Relaxed structures from a DFT study of one H2O molecule in amorphous HfAl2O5

They can include metastable forms, forms that only their symmetry keeps from distorting, and reference structures, such as a clean host or a free molecule. Many lattices were held, and may come from another functional. Learned potentials proposed many of the starting structures, and made any amorphous part.

A cell of the film with one added H2O (28 Al, 2 H, 14 Hf and 71 O atoms), relaxed in r2SCAN+rVV10:
115
Lattice="10.9359 -0.1394 -0.2525 -0.1407 10.7246 0.3074 -0.2555 0.3071 10.7412" pbc="T T T"
Al 6.688 0.941 -0.021
O 10.32 3.532 0.225
O 2.943 8.661 0.217
O 7.535 10.213 0.159
O 8.685 7.719 0.334
O 5.256 9.019 0.283
O 5.939 6.625 0.369
O 10.031 10.001 0.449
Al 4.275 7.531 0.587
O 8.077 1.748 0.712
Hf 8.252 3.792 0.653
Hf 10.722 8.065 0.692
Hf 0.906 0.543 0.781
O 5.209 0.75 0.887
Al 3.913 10.097 0.85
Al 8.949 0.187 1.022
O 1.286 6.827 1.212
Al 3.389 3.258 1.428
O 1.902 2.148 1.507
O 2.134 4.572 1.453
O 4.929 4.628 1.81
O 7.617 5.41 1.807
O 10.487 1.123 1.872
Al 8.314 7.02 1.884
O 1.007 9.455 1.994
Hf 0.339 3.343 2.311
Al 5.931 6.219 2.267
O 9.229 3.443 2.419
O 4.394 7.222 2.356
Al 4.784 0.821 2.62
O 9.897 7.123 2.579
Al 1.952 6.003 2.679
O 7.006 7.786 2.713
O 3.463 10.201 2.671
O 4.18 2.459 2.842
O 8.495 10.307 2.94
O 0.489 5.157 3.313
Al 2.02 9.353 3.398
O 6.095 0.292 3.604
Al 5.042 3.916 3.646
O 2.166 7.607 3.625
O 3.225 5.251 3.789
Hf 10.246 0.495 3.938
O 6.621 3.044 3.888
Al 8.363 3.316 3.891
Al 10.166 5.905 3.872
O 5.855 5.677 4.081
O 0.315 2.575 4.206
Hf 7.428 9.196 4.267
Hf 4.017 7.227 4.429
O 8.74 4.934 4.514
O 1.151 10.369 4.542
O 8.612 1.704 4.601
Al 6.833 1.374 4.799
Al 7.338 5.917 5.096
O 8.25 7.417 5.09
O 5.651 8.318 5.074
O 9.32 9.544 5.086
O 4.342 3.553 5.34
Al 3.017 4.685 5.45
O -0.1 6.757 5.596
Al 9.861 8.044 5.843
O 3.179 8.679 5.786
O 2.448 1.827 5.929
Al 0.902 2.645 5.891
O 1.384 4.442 6.01
O -0.001 1.011 6.127
O 6.962 10.405 6.105
O 4.182 0.262 6.215
O 3.491 6.196 6.165
O 6.188 1.919 6.396
Al 4.249 2.057 6.351
Hf 1.889 10.475 6.514
O 7.049 5.628 6.809
Hf 5.157 9.389 6.753
Al 0.534 5.73 6.927
O 0.325 9.086 6.937
Al 2.955 7.556 7.338
O 9.98 5.077 7.492
O 9.384 7.597 7.613
Hf 7.42 0.817 7.657
Al 10.554 1.072 7.675
O 0.524 2.826 7.68
O 4.73 7.628 7.784
O 8.957 2.171 7.976
O 3.841 2.578 8.033
Al 8.405 6.095 7.98
Al 5.798 6.267 7.957
O 1.402 0.448 8.148
O 1.607 6.571 8.113
Al 10.249 9.061 8.119
O 2.77 9.189 8.136
O 9.215 10.449 8.186
O 6.262 9.83 8.482
O 5.04 4.983 8.823
O 7.106 7.107 8.815
Hf 10.105 3.56 8.907
H 10.27 6.911 8.987
O 6.178 1.788 9.07
Hf 2.116 2.4 9.11
Al 5.071 3.224 9.222
O 8.499 4.952 9.471
Al 1.937 9.799 9.548
O 1.206 4.205 9.566
O 0.096 1.792 9.81
O 0.322 9.005 9.804
H 9.487 5.788 9.887
O 10.344 6.492 9.882
Hf 6.688 8.678 10.139
O 2.506 0.631 10.342
Hf 1.538 5.993 10.328
O 3.613 3.363 10.438
O 3.441 6.364 10.459
O 6.126 3.867 10.662
Al 4.938 5.272 10.698

A cell of the film with one added H2O (28 Al, 2 H, 14 Hf and 71 O atoms), relaxed in r2SCAN+rVV10:
115
Lattice="10.9359 -0.1394 -0.2525 -0.1407 10.7246 0.3074 -0.2555 0.3071 10.7412" pbc="T T T"
Al 6.692 0.949 -0.05
O 10.328 3.534 0.244
O 5.178 9.005 0.197
O 7.532 10.177 0.215
O 5.838 6.562 0.335
O 8.728 7.691 0.306
O 2.853 8.624 0.315
O 10.109 10.071 0.296
O 8.109 1.754 0.644
Hf 8.265 3.813 0.582
Al 4.249 7.506 0.597
Hf 0.981 0.592 0.8
Hf 10.674 8.137 0.807
Al 3.903 10.112 0.81
O 5.205 0.754 0.86
Al 9.005 0.215 0.96
O 1.002 6.698 1.153
O 1.951 2.146 1.538
Al 3.351 3.344 1.574
O 2.055 4.541 1.674
O 4.917 4.585 1.848
O 7.593 5.393 1.774
Al 8.295 6.987 1.841
O 10.515 1.13 1.862
O 0.942 9.505 2.082
Al 5.904 6.169 2.21
Hf 0.335 3.378 2.334
O 9.204 3.452 2.401
O 4.401 7.214 2.354
Al 4.78 0.818 2.588
O 9.845 7.172 2.594
O 6.978 7.788 2.614
O 3.438 10.218 2.632
Al 1.828 5.982 2.714
O 4.182 2.437 2.908
O 8.561 10.284 2.866
O 0.373 5.179 3.387
Al 2.031 9.369 3.43
O 6.107 0.234 3.535
O 2.149 7.61 3.556
Al 5.057 3.885 3.691
O 3.194 5.279 3.842
Hf 10.285 0.505 3.942
O 6.617 3.001 3.907
Al 8.351 3.311 3.871
Al 10.047 5.944 3.902
O 5.847 5.656 4.071
O 0.356 2.569 4.241
Hf 7.462 9.185 4.165
Hf 4.016 7.206 4.392
O 8.623 1.69 4.572
O 8.663 4.915 4.551
O 1.19 10.394 4.583
Al 6.86 1.301 4.722
O 8.314 7.412 4.917
O 5.691 8.276 5.028
O 9.327 9.56 5.049
Al 7.31 5.999 5.068
O 4.33 3.515 5.39
Al 3.044 4.7 5.499
O -0.137 6.751 5.584
O 3.194 8.678 5.746
Al 9.834 8.055 5.831
Al 0.909 2.642 5.956
O 7.019 10.359 6.04
O 2.421 1.768 6.079
O 1.412 4.442 6.05
O -0.011 1.016 6.174
O 3.572 6.207 6.181
O 4.15 0.205 6.259
O 6.139 1.755 6.293
Al 4.186 1.998 6.404
Hf 1.833 10.42 6.571
Hf 5.224 9.398 6.686
H 6.515 2.891 6.804
O 7.086 5.89 6.817
O 0.348 8.992 6.836
Al 0.543 5.766 6.885
H 6.912 4.492 7.146
Al 3.011 7.594 7.277
Hf 7.552 0.682 7.648
O 6.738 3.605 7.556
O 10.058 5.171 7.57
O 9.328 7.695 7.552
Al 10.575 1.058 7.757
O 0.64 2.798 7.763
O 4.762 7.718 7.783
O 9.058 2.114 8.026
Al 5.823 6.385 8.05
O 1.643 6.648 7.993
O 3.938 2.642 8.107
Al 8.529 6.212 8.136
Al 10.383 9.047 8.115
O 2.735 9.158 8.175
O 9.209 10.38 8.211
O 6.343 9.758 8.444
O 0.852 10.729 8.569
O 4.972 5.097 8.821
Al 5.522 3.329 8.862
Hf 10.124 3.619 8.942
O 7.146 7.121 8.932
O 6.258 1.627 9.004
Hf 2.239 2.68 9.301
O 8.501 4.912 9.438
O 1.177 4.473 9.583
Al 1.887 9.69 9.602
O 0.327 8.491 9.816
O 0.266 1.938 9.884
Hf 1.431 6.357 10.088
O 2.536 0.619 10.247
Hf 6.675 8.682 10.169
O 6.121 3.81 10.548
O 3.291 6.368 10.51
O 3.522 3.604 10.573
Al 4.762 5.116 10.661

A cell of the film with one added H2O (28 Al, 2 H, 14 Hf and 71 O atoms), relaxed in r2SCAN+rVV10:
115
Lattice="10.9359 -0.1394 -0.2525 -0.1407 10.7246 0.3074 -0.2555 0.3071 10.7412" pbc="T T T"
Al 6.771 0.849 0.041
O 6.398 3.558 -0.04
O 10.355 3.594 0.25
O 5.219 8.997 0.215
O 5.897 6.573 0.341
O 8.762 7.678 0.287
O 2.893 8.589 0.264
O 7.587 10.117 0.266
O 10.121 10.101 0.329
Hf 8.284 3.815 0.631
Al 4.277 7.496 0.56
Hf 1.01 0.656 0.725
O 8.126 1.74 0.727
Hf 10.706 8.194 0.806
Al 3.907 10.078 0.828
O 5.227 0.733 0.85
Al 9.057 0.22 1.011
O 1.012 6.733 1.132
Al 3.406 3.303 1.426
O 2.164 4.644 1.434
O 1.94 2.212 1.554
O 4.913 4.622 1.831
O 7.626 5.416 1.807
O 10.533 1.147 1.855
Al 8.314 7.025 1.851
O 1.002 9.567 2.052
Al 5.928 6.195 2.246
Hf 0.344 3.371 2.32
O 4.374 7.179 2.323
O 9.24 3.449 2.433
Al 4.814 0.828 2.592
O 9.862 7.207 2.613
O 6.98 7.811 2.626
Al 1.916 5.99 2.673
O 3.497 10.198 2.666
O 4.199 2.453 2.832
O 8.601 10.264 2.897
O 0.443 5.188 3.297
Al 2.05 9.392 3.43
O 6.173 0.316 3.53
O 2.154 7.617 3.535
Al 4.994 3.914 3.69
O 3.191 5.211 3.843
Hf 10.268 0.502 3.922
O 6.603 3.064 3.935
Al 8.342 3.337 3.885
Al 10.127 5.942 3.858
O 5.84 5.693 4.091
O 0.408 2.534 4.198
Hf 7.421 9.217 4.201
Hf 4.001 7.205 4.39
O 8.728 4.951 4.52
O 8.628 1.716 4.58
O 1.187 10.406 4.589
Al 6.847 1.376 4.795
O 8.196 7.452 5.025
O 5.604 8.364 5.01
Al 7.33 5.932 5.116
O 9.29 9.589 5.094
O 4.289 3.485 5.373
Al 2.975 4.653 5.582
O -0.166 6.832 5.564
O 3.133 8.687 5.758
Al 0.844 2.686 5.908
O 1.223 4.509 5.885
Al 9.769 8.082 5.854
O 4.126 0.277 6.032
O 0.012 1.007 6.135
O 3.478 6.239 6.122
O 6.941 10.391 6.067
O 2.402 1.95 6.434
O 6.218 1.884 6.416
Al 4.321 2.019 6.448
Hf 1.819 10.468 6.577
Hf 5.146 9.422 6.696
O 7.095 5.669 6.833
Al 0.443 5.796 6.857
O 0.296 9.061 6.966
Al 2.967 7.6 7.275
O 0.405 2.885 7.648
O 10.012 5.162 7.58
O 9.266 7.625 7.564
Hf 7.471 0.782 7.663
Al 10.52 1.057 7.708
O 2.95 4.311 7.697
O 4.749 7.622 7.74
H 2.402 5.116 7.918
O 8.976 2.131 7.985
Al 5.849 6.277 7.963
O 1.633 6.553 8.033
H 3.883 4.586 8.1
Al 8.458 6.095 8.103
O 2.76 9.199 8.146
O 1.272 0.359 8.211
O 4.117 2.209 8.226
Al 10.22 8.961 8.173
O 9.219 10.397 8.22
O 6.263 9.807 8.472
Hf 2.145 2.49 8.771
O 5.09 4.893 8.75
Hf 10.072 3.597 8.94
O 7.105 7.075 8.894
O 6.401 1.747 9.147
Al 5.203 3.092 9.333
O 8.427 4.824 9.432
O 1.165 4.294 9.557
Al 1.89 9.74 9.585
O 0.182 1.901 9.793
O 0.309 8.744 9.826
Hf 6.691 8.665 10.137
O 2.519 0.581 10.314
Hf 1.512 6.065 10.285
O 3.669 3.491 10.43
O 3.414 6.338 10.383
Al 4.871 5.181 10.706

A cell of the film with one added H2O (28 Al, 2 H, 14 Hf and 71 O atoms), relaxed in r2SCAN+rVV10:
115
Lattice="10.6188 0.1594 -0.0036 0.1585 11.3097 0.2299 -0.0048 0.2298 10.8991" pbc="T T T"
H 6.794 4.494 0.089
O 4.045 7.823 0.327
Al 8.975 1.431 0.58
O 5.185 1.618 0.648
O 7.987 5.645 0.594
O 2.781 3.364 0.659
Al 2.238 7.649 0.83
O 6.852 8.343 0.834
Al 4.593 3.383 0.925
O 1.616 6.002 0.905
O 0.804 8.763 0.923
Al 7.946 9.824 1.066
O 1.739 0.1 1.158
O 4.703 5.343 1.19
Hf 5.109 9.16 1.549
Al 0.368 10.27 1.731
O 10.261 1.706 1.826
O 6.516 10.608 1.875
Al 6.201 1.029 1.987
O 7.799 1.741 1.95
O 10.57 4.482 2.125
Hf 1.396 2.829 2.298
Hf 8.759 5.374 2.34
O 9.293 9.908 2.26
O 2.583 7.492 2.598
O 5.051 3.42 2.691
Al 5.213 5.163 2.856
O 9.798 7.007 2.887
O 3.999 10.361 2.909
O 2.95 1.66 2.976
O 6.871 5.738 3.097
Hf 1.17 5.874 3.068
Al 2.523 11.274 3.143
O 2.327 4.298 3.221
O 1.066 10.199 3.368
O 5.138 8.284 3.469
O 5.556 1.061 3.634
Hf 9.165 1.929 3.599
Al 9.313 8.639 3.56
O 8.553 3.842 3.783
Al 4.3 2.33 3.863
O 0.572 2.108 4.081
Al 3.443 7.313 4.133
O 7.694 8.456 4.075
O 4.625 5.987 4.277
O 8.144 0.394 4.41
Al 4.576 9.732 4.447
Hf 6.519 7.062 4.627
O 1.95 6.624 4.792
Al 6.491 0.398 4.95
O 10.233 8.888 5.025
O 0.154 5.015 5.097
O 2.438 11.243 5.075
Al 1.003 9.942 5.163
O 3.476 8.696 5.28
Al 1.133 1.181 5.47
O 4.444 2.698 5.53
O 5.76 10.258 5.618
Hf 9.107 4.338 5.71
O 9.167 2.304 5.786
O 7.857 5.987 5.796
O 10.637 11.427 5.934
Al 8.789 0.538 6.255
Al 1.338 5.872 6.264
O 6.766 1.245 6.449
O 5.898 7.511 6.556
O 1.342 9.094 6.742
O 8.325 10.102 6.773
O 1.648 1.881 6.979
Al 2.977 8.509 6.972
Hf 5.558 2.736 7.123
O 7.355 3.893 7.065
Hf 9.915 8.716 7.067
O 2.136 4.469 7.228
O 2.809 6.81 7.19
O 10.596 6.737 7.313
Hf 6.514 9.333 7.407
O 10.063 3.97 7.646
O 5.064 4.77 7.631
Hf 6.825 5.939 7.65
Al 3.461 5.413 7.933
O 8.995 0.87 8.105
O 7.962 7.959 8.091
O 4.171 9.249 8.079
Al 2.618 1.135 8.233
Al 1.11 3.354 8.161
O 4.341 1.425 8.334
Hf 8.52 2.78 8.457
O 10.319 9.774 8.738
Al 10.133 5.782 8.802
O 8.359 5.53 8.893
O 6.583 2.342 9.023
O 6.661 10.469 9.01
O 1.63 2.124 9.416
O 2.347 11.019 9.395
O 0.846 4.652 9.503
O 6.049 6.824 9.51
Al 9.173 10.903 9.617
O 3.463 5.588 9.706
Al 3.385 9.545 9.657
Hf 5.697 0.643 9.825
O 10.035 7.187 9.92
O 2.028 8.373 9.877
H 6.377 3.399 10.067
Al 0.219 8.594 10.144
Hf 7.966 7.43 10.215
O 9.059 2.908 10.283
Al 1.316 0.679 10.402
Al 4.71 6.503 10.602
O 8.917 9.333 10.612
O 7.797 0.371 10.665
O 6.048 4.106 10.715
Al 2.076 4.994 10.686
O 4.519 10.5 10.754
O 10.401 11.608 10.906

A cell of the film with one added H2O (28 Al, 2 H, 14 Hf and 71 O atoms), relaxed in r2SCAN+rVV10:
115
Lattice="10.6188 0.1594 -0.0036 0.1585 11.3097 0.2299 -0.0048 0.2298 10.8991" pbc="T T T"
H 8.068 3.793 0.278
O 4.127 7.587 0.523
Al 8.989 1.374 0.611
O 8.732 6.209 0.57
O 5.186 1.694 0.695
O 2.615 3.306 0.667
Al 2.276 7.633 0.835
O 6.853 8.379 0.768
O 1.604 6.006 0.887
O 0.824 8.768 0.871
O 4.867 4.965 1.012
Al 4.324 3.209 1.147
O 7.559 4.014 1.106
Al 7.952 9.822 1.051
O 1.715 0.093 1.179
Hf 5.105 9.11 1.519
H 7.48 3.124 1.551
Al 0.376 10.226 1.752
O 6.498 10.601 1.838
O 10.222 1.705 1.873
Al 6.143 0.975 2.038
O 7.763 1.646 1.996
O 10.575 4.481 2.155
Hf 8.773 5.403 2.296
O 9.297 9.871 2.258
Hf 1.328 2.83 2.359
O 2.523 7.514 2.614
O 5.005 3.375 2.821
Al 5.305 5.102 2.763
O 2.962 1.659 2.948
O 3.993 10.36 2.887
O 6.885 5.835 2.983
Hf 1.16 5.873 3.08
O 9.854 6.998 3.053
O 2.345 4.287 3.198
Al 2.515 11.263 3.153
O 1.06 10.169 3.394
O 5.133 8.287 3.455
Al 9.319 8.627 3.62
O 5.516 1.027 3.685
Hf 9.154 1.91 3.665
O 8.524 3.813 3.791
Al 4.248 2.285 3.973
O 0.571 2.081 4.12
O 4.647 5.961 4.142
Al 3.46 7.291 4.094
O 7.677 8.483 4.089
Al 4.569 9.727 4.424
O 8.134 0.367 4.451
Hf 6.514 7.064 4.596
O 2.002 6.57 4.793
Al 6.486 0.387 4.986
O 0.203 4.906 5.041
O 10.194 8.915 5.111
O 2.442 11.246 5.079
O 3.468 8.677 5.246
Al 0.98 9.933 5.2
Al 1.138 1.166 5.502
O 4.357 2.618 5.638
O 5.754 10.239 5.606
Hf 9.116 4.343 5.691
O 9.15 2.305 5.783
O 7.821 5.957 5.756
O 10.639 11.436 5.969
Al 1.341 5.806 6.215
Al 8.79 0.554 6.305
O 6.743 1.245 6.472
O 5.86 7.497 6.529
O 1.359 9.079 6.769
Al 2.992 8.479 6.934
O 8.343 10.129 6.864
O 1.623 1.893 6.997
O 7.338 3.9 7.075
O 10.547 6.652 7.125
Hf 5.551 2.733 7.181
O 2.126 4.447 7.227
O 2.795 6.795 7.209
Hf 9.933 8.699 7.168
Hf 6.491 9.344 7.376
O 10.035 3.959 7.633
O 5.05 4.778 7.635
Hf 6.813 5.939 7.633
Al 3.439 5.394 7.938
O 7.913 7.942 7.998
O 4.174 9.284 8.011
O 8.977 0.968 8.138
Al 1.069 3.363 8.155
Al 2.605 1.193 8.252
O 4.323 1.435 8.391
Hf 8.46 2.865 8.528
Al 10.125 5.825 8.687
O 10.419 9.944 8.727
O 8.369 5.53 8.898
O 6.575 10.48 8.992
O 6.555 2.355 9.05
O 1.603 2.166 9.432
O 2.321 11.078 9.398
O 0.785 4.697 9.474
O 6.079 6.745 9.543
O 10.105 7.444 9.454
Al 3.39 9.657 9.556
Al 9.217 10.974 9.61
O 3.429 5.522 9.712
Hf 5.726 0.671 9.836
O 2.168 8.414 9.903
Hf 7.995 7.559 10.125
Al 0.338 8.691 10.061
Al 1.308 0.724 10.432
O 9.039 2.928 10.371
Al 4.735 6.367 10.595
O 8.924 9.413 10.551
O 7.794 0.392 10.658
Al 2.004 4.977 10.676
O 4.497 10.442 10.749
O 10.395 11.656 10.931

A cell of the film (28 Al, 14 Hf and 70 O atoms), relaxed in r2SCAN+rVV10:
112
Lattice="10.6188 0.1594 -0.0036 0.1585 11.3097 0.2299 -0.0048 0.2298 10.8991" pbc="T T T"
O 4.137 7.576 0.542
Al 8.951 1.448 0.623
O 8.189 5.797 0.583
O 5.183 1.701 0.676
O 2.63 3.319 0.676
Al 2.278 7.642 0.848
O 6.874 8.377 0.8
O 1.641 5.999 0.909
O 0.828 8.783 0.905
O 4.967 4.937 0.987
Al 7.95 9.855 1.035
Al 4.339 3.208 1.128
O 1.742 0.126 1.151
Hf 5.113 9.124 1.513
Al 0.367 10.288 1.717
O 6.488 10.646 1.803
O 10.234 1.657 1.873
Al 6.174 1.037 2.023
O 7.764 1.744 1.981
O 10.583 4.482 2.118
O 9.289 9.916 2.24
Hf 1.323 2.81 2.344
Hf 8.806 5.41 2.333
O 2.524 7.513 2.63
O 4.975 3.368 2.816
Al 5.306 5.082 2.768
O 9.853 7.026 2.915
O 3.993 10.347 2.888
O 2.954 1.657 2.952
O 6.901 5.747 3.026
Hf 1.185 5.868 3.095
Al 2.522 11.266 3.132
O 2.323 4.273 3.218
O 1.055 10.206 3.36
O 5.153 8.287 3.451
Hf 9.127 1.92 3.627
Al 9.324 8.653 3.55
O 5.519 1.022 3.669
O 8.551 3.848 3.772
Al 4.245 2.269 3.975
O 7.702 8.436 4.046
O 0.553 2.104 4.113
O 4.649 5.964 4.129
Al 3.469 7.298 4.101
O 8.131 0.368 4.42
Al 4.592 9.724 4.42
Hf 6.52 7.047 4.589
O 2.018 6.571 4.811
Al 6.49 0.379 4.972
O 10.214 8.915 5.034
O 0.151 5.019 5.078
O 2.421 11.259 5.069
O 3.487 8.683 5.246
Al 0.987 9.96 5.158
Al 1.108 1.176 5.493
O 4.376 2.61 5.638
O 5.766 10.232 5.612
O 9.144 2.305 5.743
Hf 9.102 4.33 5.706
O 7.839 5.968 5.763
O 10.619 11.426 5.975
Al 8.765 0.589 6.307
Al 1.333 5.865 6.259
O 6.765 1.24 6.456
O 5.893 7.506 6.523
O 1.355 9.096 6.723
O 8.325 10.14 6.829
Al 2.988 8.501 6.927
O 1.629 1.903 6.978
O 7.349 3.899 7.072
Hf 9.921 8.755 7.076
Hf 5.576 2.73 7.178
O 2.123 4.475 7.221
O 2.804 6.819 7.227
O 10.587 6.753 7.263
Hf 6.501 9.337 7.402
O 10.045 3.95 7.621
O 5.057 4.781 7.623
Hf 6.824 5.942 7.631
Al 3.45 5.404 7.938
O 4.166 9.29 8.014
O 8.987 0.985 8.145
Al 1.08 3.367 8.142
O 7.953 7.959 8.056
Al 2.617 1.194 8.226
O 4.336 1.43 8.38
Hf 8.473 2.906 8.604
O 10.382 9.844 8.73
Al 10.136 5.833 8.765
O 8.38 5.516 8.866
O 6.592 10.489 9.003
O 6.561 2.354 9.05
O 1.633 2.173 9.413
O 2.312 11.077 9.364
O 0.811 4.681 9.474
O 6.068 6.775 9.506
Al 3.363 9.651 9.553
Al 9.226 10.97 9.61
O 3.448 5.521 9.718
Hf 5.724 0.676 9.842
O 10.074 7.273 9.82
O 2.14 8.408 9.921
Al 0.28 8.644 10.122
Hf 7.989 7.476 10.194
Al 1.313 0.732 10.403
O 9.098 2.976 10.4
Al 4.758 6.368 10.595
O 8.926 9.391 10.571
O 7.811 0.413 10.654
Al 2.019 4.98 10.678
O 4.486 10.43 10.738
O 10.413 11.643 10.912
